Relaxed structures: F-43m CuBr(110) on Pnma YScO3(001)

2 cells of CuBr(110) on 1 of YScO3(001), with [001] along [100]; the film is strained by +1.6% and −0.8% in the plane and −0.6% along its normal. The learned potential PET-MAD placed the film on the substrate, for up to three pairs of terminations. DFT then relaxed up to 6 Å on each side of the interface, with the rest of the substrate held and the rest of the film rigid, and the same atoms of each slab alone.

The interface (24 Br, 24 Cu, 42 O, 14 Sc and 14 Y atoms), relaxed in r2SCAN+rVV10:
118
Lattice="5.7148 0 0 0 7.8883 0 0 0 56" pbc="T T F"
O 2.092 0.181 7.418
O 2.09 3.762 7.415
O 0.326 5.915 7.684
Y 3.076 1.974 8.155
Sc 0.224 3.983 8.199
Y 2.609 5.918 8.186
Sc 0.224 7.848 8.204
O 5.346 1.972 8.451
O 4.062 4.486 9.271
O 4.067 7.343 9.274
O 1.082 4.363 9.962
O 1.086 7.458 9.961
O 2.532 1.971 10.229
Y 5.357 5.912 10.74
Sc 2.9 3.961 10.906
Sc 2.902 7.87 10.907
Y 0.382 1.973 11.017
O 3.196 5.916 11.608
O 4.611 0.572 11.946
O 4.612 3.376 11.946
O 1.756 0.532 12.579
O 1.756 3.413 12.579
O 0.326 5.916 12.902
Y 3.221 1.972 13.501
Sc 0 0 13.604
Sc 0 3.944 13.604
Y 2.494 5.916 13.706
O 5.389 1.972 14.306
O 3.959 4.476 14.629
O 3.959 7.357 14.629
O 1.102 4.476 15.287
O 1.102 7.357 15.287
O 2.531 1.972 15.61
Y 5.351 5.916 16.21
Sc 2.857 0 16.312
Sc 2.857 3.944 16.312
Y 0.364 1.972 16.415
O 3.183 5.916 17.015
O 4.613 0.532 17.338
O 4.613 3.413 17.338
O 1.756 0.532 17.995
O 1.756 3.413 17.995
O 0.326 5.916 18.319
Y 3.221 1.972 18.918
Sc 0 0 19.021
Sc 0 3.944 19.021
Y 2.494 5.916 19.123
O 5.389 1.972 19.723
O 3.959 4.476 20.046
O 3.959 7.357 20.046
O 1.146 4.49 20.679
O 1.143 7.349 20.681
O 2.549 1.971 21.046
Y 5.339 5.918 21.611
Sc 2.864 0.019 21.745
Sc 2.857 3.921 21.743
Y 0.388 1.956 21.812
O 3.152 5.912 22.446
O 4.761 0.322 22.541
O 4.758 3.605 22.531
O 1.714 0.557 23.456
O 1.713 3.377 23.471
O 0.312 5.906 23.898
Sc 5.537 0.005 24.333
Sc 5.527 3.921 24.304
Y 2.499 5.917 24.495
Y 2.848 1.952 24.828
O 5.121 1.97 24.882
O 3.72 4.232 25.21
O 3.721 7.597 25.196
Cu 5.12 1.908 26.84
Br 1.179 7.868 26.841
Br 1.145 3.899 26.918
Cu 4.187 4.699 26.964
Cu 4.067 7.207 27.009
Br 3.951 1.8 28.83
Cu 2.763 3.933 28.881
Br 4.19 5.91 28.961
Br 1.354 7.82 30.646
Cu 5.485 1.714 30.719
Br 1.189 3.771 30.745
Cu 0.508 5.891 31.66
Br 4.06 1.826 32.701
Cu 2.631 3.798 32.701
Br 4.06 5.77 32.701
Cu 2.631 7.742 32.701
Cu 5.489 1.826 34.677
Br 1.203 3.798 34.677
Cu 5.489 5.77 34.677
Br 1.203 7.742 34.677
Br 4.06 1.826 36.653
Cu 2.631 3.798 36.653
Br 4.06 5.77 36.653
Cu 2.631 7.742 36.653
Cu 5.489 1.826 38.629
Br 1.203 3.798 38.629
Cu 5.489 5.77 38.629
Br 1.203 7.742 38.629
Br 4.06 1.826 40.605
Cu 2.631 3.798 40.605
Br 4.06 5.77 40.605
Cu 2.631 7.742 40.605
Cu 5.489 1.826 42.581
Br 1.203 3.798 42.581
Cu 5.489 5.77 42.581
Br 1.203 7.742 42.581
Br 3.888 1.835 44.401
Br 3.888 5.78 44.401
Cu 2.49 3.803 44.807
Cu 2.49 7.747 44.807
Br 0.815 3.834 46.499
Br 0.815 7.778 46.499
Cu 4.897 1.868 46.589
Cu 4.897 5.813 46.589
Cu 3.133 3.813 47.343
Cu 3.133 7.757 47.343
Br 3.702 1.843 48.621
Br 3.702 5.787 48.621

The strained slab of F-43m CuBr(110) alone (24 Br and 24 Cu atoms), relaxed in r2SCAN+rVV10:
48
Lattice="5.7148 0 0 0 7.8883 0 0 0 35.84" pbc="T T F"
Br 0.838 3.794 6.939
Br 0.843 7.738 6.932
Cu 0.226 1.818 8.194
Cu 0.24 5.766 8.204
Cu 2.012 3.862 8.979
Cu 1.985 7.793 8.985
Br 3.649 1.864 9.076
Br 3.653 5.813 9.075
Cu 5.347 1.802 10.739
Cu 5.349 5.745 10.74
Br 1.014 3.782 11.168
Br 1.011 7.728 11.175
Br 4.048 1.801 12.988
Cu 2.619 3.773 12.988
Br 4.048 5.745 12.988
Cu 2.619 7.717 12.988
Cu 5.477 1.801 14.964
Br 1.191 3.773 14.964
Cu 5.477 5.745 14.964
Br 1.191 7.717 14.964
Br 4.048 1.801 16.94
Cu 2.619 3.773 16.94
Br 4.048 5.745 16.94
Cu 2.619 7.717 16.94
Cu 5.477 1.801 18.916
Br 1.191 3.773 18.916
Cu 5.477 5.745 18.916
Br 1.191 7.717 18.916
Br 4.048 1.801 20.892
Cu 2.619 3.773 20.892
Br 4.048 5.745 20.892
Cu 2.619 7.717 20.892
Cu 5.477 1.801 22.867
Br 1.191 3.773 22.867
Cu 5.477 5.745 22.867
Br 1.191 7.717 22.867
Br 3.876 1.81 24.688
Br 3.876 5.755 24.688
Cu 2.478 3.777 25.093
Cu 2.478 7.722 25.093
Br 0.803 3.809 26.785
Br 0.803 7.753 26.785
Cu 4.885 1.843 26.876
Cu 4.885 5.787 26.876
Cu 3.121 3.788 27.629
Cu 3.121 7.732 27.629
Br 3.69 1.817 28.908
Br 3.69 5.762 28.908
